Relaxed structures: Ca(111) on N-ended Ta2N(11−21) (ε-Fe2N structure)

The metal film is strained to fit the substrate, and the learned potential PET-MAD placed it. DFT then relaxed the substrate's upper half and the film's two nearest planes, with the rest of the film rigid.

The strained film alone (32 Ca atoms), relaxed in r2SCAN+rVV10:
32
Lattice="7.2167 0 0 2.8489 14.1494 0 0 0 30.5917" pbc="T T F"
Ca 6.477 0.088 15.419
Ca 4.534 3.63 15.417
Ca 7.809 10.743 15.43
Ca 2.842 0.02 15.524
Ca 0.918 3.592 15.5
Ca 2.627 7.129 15.49
Ca 6.233 7.115 15.489
Ca 4.197 10.642 15.52
Ca 8.147 8.623 18.54
Ca 1.233 1.507 18.617
Ca 4.839 1.548 18.586
Ca 2.902 5.066 18.602
Ca 6.521 5.057 18.594
Ca 4.546 8.575 18.629
Ca 6.214 12.125 18.617
Ca 2.601 12.158 18.604
Ca 3.221 2.977 21.813
Ca 6.83 2.977 21.813
Ca 4.835 6.514 21.813
Ca 8.444 6.514 21.813
Ca 2.841 10.051 21.813
Ca 6.45 10.051 21.813
Ca 4.456 13.589 21.813
Ca 8.064 13.589 21.813
Ca 3.348 0.618 25.017
Ca 6.956 0.618 25.017
Ca 1.354 4.156 25.017
Ca 4.962 4.156 25.017
Ca 2.968 7.693 25.017
Ca 6.576 7.693 25.017
Ca 4.582 11.23 25.017
Ca 8.191 11.23 25.017

The substrate's slab alone (24 N and 48 Ta atoms), relaxed in r2SCAN+rVV10:
72
Lattice="7.2167 0 0 2.8489 14.1494 0 0 0 30.5917" pbc="T T F"
N 1.862 1.575 5.519
N 7.181 3.943 5.5
N 3.287 8.649 5.519
N 8.605 11.017 5.5
Ta 6.937 1.785 5.663
Ta 5.106 4.09 5.674
Ta 3.019 6.564 5.657
Ta 8.361 8.86 5.663
Ta 6.53 11.165 5.674
Ta 4.444 13.639 5.657
Ta 3.993 1.327 5.938
Ta 2.045 3.654 5.948
Ta 7.42 6.055 5.875
Ta 5.418 8.402 5.938
Ta 3.469 10.729 5.948
Ta 8.844 13.13 5.875
N 3.555 4.91 6.831
N 4.979 11.984 6.831
Ta 1.729 1.429 7.822
Ta 5.095 6.152 7.803
Ta 3.154 8.504 7.822
Ta 6.52 13.227 7.803
Ta 7.042 3.779 7.851
Ta 8.466 10.854 7.851
N 7.208 5.921 7.96
N 8.632 12.995 7.96
Ta 5.968 0.986 8.215
Ta 4.059 3.332 8.212
Ta 2.098 5.686 8.199
Ta 7.393 8.061 8.215
Ta 5.484 10.407 8.212
Ta 3.522 12.761 8.199
N 7.47 2.177 9.187
N 3.608 6.893 9.187
N 8.894 9.252 9.187
N 5.033 13.968 9.187
Ta 3.658 1.079 10.136
Ta 7.064 5.78 10.135
Ta 5.082 8.154 10.136
Ta 8.488 12.854 10.135
Ta 1.72 3.397 10.176
Ta 3.144 10.472 10.176
N 3.84 3.192 10.396
N 5.264 10.266 10.396
Ta 0.678 0.546 10.533
Ta 4.054 5.289 10.522
Ta 2.103 7.62 10.533
Ta 5.478 12.364 10.522
Ta 5.979 2.891 10.59
Ta 7.403 9.966 10.59
N 5.6 6.584 11.441
N 7.024 13.659 11.441
Ta 5.637 0.681 12.46
Ta 3.674 2.985 12.519
Ta 7.061 7.755 12.46
Ta 5.098 10.06 12.519
Ta 1.761 5.394 12.585
Ta 3.185 12.469 12.585
Ta 0.781 2.565 12.672
Ta 6.019 4.878 12.656
Ta 2.206 9.64 12.672
Ta 7.444 11.953 12.656
Ta 2.652 0.197 12.768
N 0.534 0.436 12.829
Ta 4.076 7.272 12.768
N 1.958 7.511 12.829
N 3.858 5.105 12.854
N 5.283 12.18 12.854
N 4.121 1.351 13.6
N 7.648 4.281 13.601
N 5.545 8.425 13.6
N 9.072 11.356 13.601

The strained film alone (32 Ca atoms), relaxed in r2SCAN+rVV10:
32
Lattice="7.2167 0 0 2.8489 14.1494 0 0 0 30.5917" pbc="T T F"
Ca 3.511 2.947 15.87
Ca 7.119 2.947 15.87
Ca 1.517 6.484 15.87
Ca 5.125 6.484 15.87
Ca 3.131 10.021 15.87
Ca 6.739 10.021 15.87
Ca 4.745 13.559 15.87
Ca 8.354 13.559 15.87
Ca 0.31 0.954 19.006
Ca 3.919 0.954 19.006
Ca 1.925 4.492 19.006
Ca 5.533 4.492 19.006
Ca 3.539 8.029 19.006
Ca 7.147 8.029 19.006
Ca 5.153 11.566 19.006
Ca 8.761 11.566 19.006
Ca 2.158 2.485 22.216
Ca 5.766 2.485 22.216
Ca 3.772 6.023 22.216
Ca 7.38 6.023 22.216
Ca 5.386 9.56 22.216
Ca 8.995 9.56 22.216
Ca 3.392 13.098 22.216
Ca 7.001 13.098 22.216
Ca 2.284 0.127 25.419
Ca 5.893 0.127 25.419
Ca 3.899 3.665 25.419
Ca 7.507 3.665 25.419
Ca 1.905 7.202 25.419
Ca 5.513 7.202 25.419
Ca 3.519 10.739 25.419
Ca 7.127 10.739 25.419
